Relaxed structures: P42/mnm SnO2(110) on P-4m2 AlInP2(100) [zincblende (110)]

3 cells of SnO2(110) on 3 of AlInP2(100), with [1-10] along [011]; the film is strained by +3.5% and +2.0% in the plane and −0.7% along its normal. The learned potential PET-MAD placed the film on the substrate, for up to three pairs of terminations. DFT then relaxed up to 6 Å on each side of the interface, with the rest of the substrate held and the rest of the film rigid, and the same atoms of each slab alone.

The interface (15 Al, 15 In, 72 O, 30 P and 36 Sn atoms), relaxed in r2SCAN+rVV10:
168
Lattice="3.9996 5.688 0 -7.9992 5.688 0 0 0 51.84" pbc="T T F"
P -2.005 3.938 6.54
P 1.995 3.938 6.54
P -2.005 9.625 6.54
In -4.005 5.266 7.122
In -0.006 5.266 7.122
In -4.005 10.954 7.122
Al -1.999 2.82 8.629
Al -5.999 8.508 8.629
Al -1.999 8.508 8.629
P 0 1.528 8.678
P -4 7.216 8.678
P 0 7.216 8.678
P -1.998 4.105 10.671
P 2.001 4.105 10.671
In -3.997 5.67 10.719
In 0.002 5.67 10.719
P -1.999 9.793 10.671
In -3.997 11.358 10.719
P 0 1.55 12.686
Al -2 2.844 12.686
Al 2 2.844 12.686
P -4 7.238 12.686
P 0 7.238 12.686
Al -2 8.532 12.686
In 0 0 14.686
P -2 4.138 14.686
P 2 4.138 14.686
In -4 5.688 14.686
In 0 5.688 14.686
P -2 9.826 14.686
P 0 1.55 16.686
Al -2 2.844 16.686
Al 2 2.844 16.686
P -4 7.238 16.686
P 0 7.238 16.686
Al -2 8.532 16.686
In 0 0 18.686
P -2 4.138 18.686
P 2 4.138 18.686
In -4 5.688 18.686
In 0 5.688 18.686
P -2 9.826 18.686
P -0.013 1.556 20.701
Al -2.058 2.798 20.654
P -0.042 7.176 20.701
P -3.961 7.259 20.723
Al -5.986 8.516 20.672
Al -1.97 8.563 20.684
P 1.981 4.163 22.627
P -5.876 4.273 22.611
In -0.134 5.535 22.639
P -2.148 4.016 22.676
In -3.972 11.338 22.675
In -3.904 5.857 22.853
Al -2.296 2.491 24.492
P 0.007 1.634 24.604
Al 2.05 2.984 24.666
P -0.3 6.89 24.71
Al -1.796 8.821 24.664
P -3.823 7.599 24.765
O -5.414 4.386 25.934
O -0.09 0.888 26.098
O -2.477 3.011 26.158
Sn 1.966 3.865 27.237
O -2.777 5.494 27.297
Sn -0.656 5.777 27.289
Sn -3.45 7.476 27.333
O -0.181 3.713 27.399
Sn -3.998 3.773 27.366
Sn -6.671 5.559 27.382
O 1.445 5.946 27.417
O -5.536 7.249 27.37
O -1.293 7.762 27.429
O -3.862 9.585 27.4
Sn -1.324 1.96 27.547
O 0 0.889 28.646
O -5.29 4.717 28.632
O -2.748 2.838 28.694
O 1.973 3.77 29.335
O -0.701 5.694 29.372
O -3.397 7.518 29.383
O -0.595 2.96 30.638
Sn 0.633 4.715 30.633
Sn -0.027 0.91 30.688
Sn -2.713 2.818 30.71
Sn -5.355 4.715 30.684
O -3.256 4.863 30.699
O 1.865 6.461 30.671
Sn -2.033 6.612 30.669
O -5.927 6.753 30.686
O -0.819 8.361 30.7
Sn -4.709 8.504 30.65
O -3.462 10.243 30.656
O 1.965 3.765 31.953
O -0.701 5.66 31.953
O -3.367 7.557 31.953
O -0.034 0.921 32.719
O -2.701 2.817 32.719
O -5.367 4.713 32.719
Sn -1.366 1.871 34.005
O -0.138 3.613 34.005
Sn -4.032 3.767 34.005
Sn 1.967 3.767 34.004
O -2.804 5.509 34.005
Sn -6.699 5.663 34.005
Sn -0.699 5.663 34.004
O 1.405 5.817 34.006
O -5.471 7.405 34.005
Sn -3.366 7.559 34.004
O -1.262 7.713 34.006
O -3.928 9.609 34.006
O -0.034 0.921 35.29
O -2.701 2.816 35.29
O -5.367 4.713 35.29
O 1.966 3.765 36.055
O -0.701 5.661 36.055
O -3.367 7.557 36.055
Sn -0.033 0.923 37.341
Sn -2.699 2.819 37.341
O -0.595 2.973 37.343
Sn -5.365 4.715 37.341
Sn 0.634 4.715 37.341
O -3.262 4.869 37.343
O 1.862 6.457 37.341
Sn -2.033 6.611 37.341
O -5.928 6.765 37.343
O -0.804 8.353 37.341
Sn -4.699 8.507 37.341
O -3.471 10.249 37.341
O 1.965 3.765 38.626
O -0.701 5.66 38.626
O -3.367 7.557 38.626
O -0.034 0.921 39.391
O -2.701 2.817 39.391
O -5.367 4.713 39.391
Sn -1.369 1.867 40.631
Sn -4.035 3.763 40.631
Sn -6.702 5.659 40.631
O -0.151 3.6 40.662
Sn 1.965 3.762 40.704
O -2.817 5.496 40.662
Sn -0.701 5.658 40.704
O 1.415 5.82 40.664
O -5.484 7.392 40.662
Sn -3.368 7.554 40.704
O -1.252 7.716 40.664
O -3.918 9.612 40.664
O -0.036 0.918 41.932
O -2.702 2.814 41.932
O -5.369 4.71 41.932
O 1.963 3.761 42.742
O -0.703 5.657 42.742
O -3.37 7.553 42.742
Sn -0.038 0.918 43.931
Sn -2.704 2.814 43.931
Sn -5.371 4.71 43.931
O -0.638 2.907 44.17
Sn 0.628 4.71 44.167
O -3.304 4.803 44.17
O 1.893 6.511 44.167
Sn -2.038 6.606 44.167
O -5.971 6.699 44.17
O -0.773 8.406 44.167
Sn -4.705 8.502 44.167
O -3.44 10.302 44.167
O 1.958 3.758 45.312
O -0.708 5.654 45.312
O -3.375 7.55 45.312

The strained slab of P42/mnm SnO2(110) alone (72 O and 36 Sn atoms), relaxed in r2SCAN+rVV10:
108
Lattice="3.9996 5.688 0 -7.9992 5.688 0 0 0 33.6" pbc="T T F"
O -0.046 0.913 7.162
O -2.712 2.809 7.162
O -5.379 4.705 7.162
Sn -1.379 1.861 8.306
O -0.114 3.662 8.321
Sn -4.045 3.757 8.307
O -2.78 5.558 8.321
Sn -6.711 5.653 8.306
O 1.356 5.749 8.32
O -5.447 7.454 8.321
O -1.311 7.645 8.321
O -3.976 9.541 8.32
Sn 1.955 3.757 8.547
Sn -0.712 5.653 8.547
Sn -3.379 7.549 8.547
O -0.044 0.915 9.735
O -2.711 2.81 9.736
O -5.378 4.706 9.735
O 1.956 3.759 10.538
O -0.711 5.655 10.538
O -3.377 7.551 10.538
Sn -0.044 0.916 11.767
Sn -2.71 2.812 11.767
O -0.592 2.976 11.809
Sn -5.376 4.708 11.767
Sn 0.623 4.708 11.843
O -3.259 4.872 11.81
O 1.839 6.44 11.811
Sn -2.043 6.604 11.843
O -5.925 6.768 11.809
O -0.828 8.335 11.81
Sn -4.71 8.5 11.843
O -3.494 10.231 11.811
O 1.957 3.761 13.083
O -0.709 5.657 13.083
O -3.376 7.553 13.083
O -0.043 0.917 13.848
O -2.709 2.813 13.848
O -5.375 4.709 13.848
Sn -1.374 1.868 15.134
O -0.146 3.609 15.134
Sn -4.041 3.764 15.134
Sn 1.959 3.763 15.133
O -2.812 5.505 15.134
Sn -6.707 5.66 15.134
Sn -0.708 5.659 15.133
O 1.396 5.813 15.136
O -5.479 7.401 15.134
Sn -3.374 7.555 15.133
O -1.27 7.709 15.136
O -3.937 9.605 15.136
O -0.043 0.917 16.419
O -2.709 2.813 16.419
O -5.376 4.709 16.419
O 1.957 3.761 17.184
O -0.709 5.657 17.184
O -3.376 7.553 17.184
Sn -0.041 0.919 18.47
Sn -2.707 2.815 18.47
O -0.604 2.969 18.472
Sn -5.374 4.711 18.47
Sn 0.625 4.712 18.47
O -3.27 4.865 18.472
O 1.854 6.453 18.47
Sn -2.041 6.608 18.47
O -5.937 6.761 18.472
O -0.813 8.349 18.47
Sn -4.707 8.504 18.47
O -3.479 10.245 18.47
O 1.957 3.761 19.755
O -0.709 5.657 19.755
O -3.376 7.553 19.755
O -0.043 0.917 20.521
O -2.709 2.813 20.521
O -5.375 4.709 20.521
Sn -1.377 1.863 21.76
O -0.159 3.596 21.791
Sn -4.044 3.759 21.76
Sn 1.957 3.758 21.834
O -2.826 5.492 21.791
Sn -6.71 5.655 21.76
Sn -0.71 5.654 21.834
O 1.406 5.816 21.794
O -5.492 7.388 21.791
Sn -3.376 7.55 21.834
O -1.26 7.712 21.794
O -3.927 9.608 21.794
O -0.044 0.915 23.061
O -2.711 2.811 23.061
O -5.377 4.707 23.061
O 1.955 3.757 23.872
O -0.712 5.653 23.872
O -3.378 7.549 23.872
Sn -0.046 0.915 25.06
Sn -2.713 2.811 25.06
Sn -5.379 4.706 25.06
O -0.646 2.903 25.299
Sn 0.62 4.706 25.297
O -3.312 4.799 25.299
O 1.885 6.507 25.297
Sn -2.047 6.602 25.297
O -5.979 6.695 25.299
O -0.782 8.403 25.297
Sn -4.713 8.498 25.297
O -3.448 10.299 25.297
O 1.95 3.754 26.442
O -0.717 5.65 26.442
O -3.383 7.546 26.442

The interface (15 Al, 15 In, 72 O, 30 P and 36 Sn atoms), relaxed in r2SCAN+rVV10:
168
Lattice="3.9996 5.688 0 -7.9992 5.688 0 0 0 53.76" pbc="T T F"
P -0.003 1.447 7.379
P -4.002 7.135 7.379
P -0.003 7.135 7.379
Al -2.002 2.474 8.053
Al -6.002 8.162 8.053
Al -2.002 8.162 8.053
In 0.002 0.021 9.504
In -3.998 5.709 9.504
In 0.002 5.709 9.504
P -2 4.163 9.671
P 2 4.163 9.671
P -2 9.851 9.671
P 0.001 1.526 11.591
Al -1.999 2.829 11.648
P -3.999 7.214 11.591
P 0.001 7.214 11.591
Al -5.998 8.517 11.648
Al -1.998 8.517 11.648
In 0 0 13.62
P -2 4.138 13.62
P 2 4.138 13.62
In -4 5.688 13.62
In 0 5.688 13.62
P -2 9.826 13.62
P 0 1.55 15.62
Al -2 2.844 15.62
Al 2 2.844 15.62
P -4 7.238 15.62
P 0 7.238 15.62
Al -2 8.532 15.62
In 0 0 17.619
P -2 4.138 17.619
P 2 4.138 17.619
In -4 5.688 17.619
In 0 5.688 17.619
P -2 9.826 17.619
P 0 1.55 19.619
Al -2 2.844 19.619
Al 2 2.844 19.619
P -4 7.238 19.619
P 0 7.238 19.619
Al -2 8.532 19.619
P -2.002 4.143 21.636
P 2.039 4.153 21.65
In -4.056 5.633 21.564
In -7.974 5.719 21.633
In 0.024 5.67 21.617
P -2.05 9.77 21.623
P 0.093 1.649 23.594
Al -1.973 2.79 23.607
P -4.114 7.12 23.6
P -0.01 7.251 23.587
Al -2.105 8.381 23.567
Al 2.07 2.963 23.736
In -4.265 5.228 25.242
P -1.944 4.235 25.521
In -7.83 5.766 25.529
P -2.267 9.437 25.614
P 2.102 4.372 25.706
In 0.047 5.854 25.667
O -2.08 3.564 27.049
O 0.628 1.543 27.084
O -4.548 5.677 27.262
Sn -0.648 2.573 28.411
Sn 2.562 4.476 28.38
O -2.18 6.387 28.437
Sn -6.003 6.474 28.444
Sn -0.024 6.524 28.355
O 2.152 6.564 28.41
O -4.756 8.197 28.388
Sn -2.66 8.441 28.384
O -3.294 10.43 28.401
O 0.486 4.296 28.479
O -0.576 8.613 28.463
Sn -3.358 4.638 28.551
O 0.694 1.716 29.723
O -2.013 3.574 29.656
O -4.75 5.513 29.773
O 2.625 4.536 30.444
O -0.018 6.471 30.421
O -2.689 8.384 30.45
O -1.464 1.564 31.724
O -4.123 3.461 31.74
Sn -2.022 3.603 31.736
O 0.074 3.762 31.745
Sn 1.302 5.505 31.721
O -2.581 5.649 31.705
Sn -1.36 7.408 31.721
Sn -4.029 9.304 31.739
Sn 0.647 1.716 31.755
O -6.813 5.36 31.777
Sn -4.705 5.509 31.777
O -5.247 7.557 31.773
O 2.638 4.559 33.022
O -0.029 6.455 33.022
O -2.695 8.351 33.022
O 0.638 1.716 33.787
O -2.028 3.612 33.787
O -4.695 5.508 33.787
Sn -0.693 2.666 35.073
O 0.535 4.408 35.073
Sn -3.36 4.562 35.073
Sn 2.639 4.562 35.073
O -2.132 6.304 35.073
Sn -6.026 6.458 35.073
Sn -0.027 6.458 35.073
O 2.077 6.612 35.075
O -4.798 8.2 35.073
Sn -2.693 8.354 35.073
O -0.589 8.508 35.075
O -3.256 10.404 35.075
O 0.638 1.715 36.358
O -2.029 3.611 36.358
O -4.695 5.507 36.358
O 2.638 4.56 37.123
O -0.029 6.456 37.123
O -2.695 8.352 37.123
O -1.465 1.564 38.41
Sn 0.64 1.718 38.409
O -4.132 3.46 38.41
Sn -2.027 3.614 38.409
O 0.077 3.768 38.411
O -6.798 5.356 38.41
Sn -4.693 5.51 38.409
Sn 1.306 5.51 38.409
O -2.589 5.664 38.411
Sn -1.36 7.406 38.409
O -5.256 7.56 38.411
Sn -4.027 9.302 38.409
O 2.638 4.559 39.694
O -0.029 6.455 39.694
O -2.695 8.351 39.694
O 0.638 1.716 40.46
O -2.028 3.612 40.46
O -4.695 5.508 40.46
Sn -0.697 2.661 41.699
O 0.521 4.395 41.73
Sn -3.363 4.557 41.699
O -2.145 6.291 41.73
Sn -6.029 6.453 41.699
O 2.087 6.615 41.733
O -4.811 8.187 41.73
O -0.58 8.511 41.733
O -3.246 10.406 41.733
Sn 2.638 4.557 41.773
Sn -0.029 6.453 41.773
Sn -2.695 8.349 41.773
O 0.636 1.713 43.001
O -2.03 3.609 43.001
O -4.696 5.505 43.001
O 2.635 4.555 43.811
O -0.031 6.451 43.811
O -2.697 8.347 43.811
Sn 0.634 1.713 44.999
Sn -2.032 3.609 44.999
Sn -4.698 5.505 44.999
O -1.434 1.617 45.236
O -4.101 3.513 45.236
O 0.035 3.702 45.238
O -6.767 5.409 45.236
Sn 1.301 5.504 45.236
O -2.632 5.598 45.238
Sn -1.366 7.4 45.236
O -5.298 7.494 45.238
Sn -4.032 9.296 45.236
O 2.631 4.553 46.381
O -0.036 6.449 46.381
O -2.702 8.345 46.381
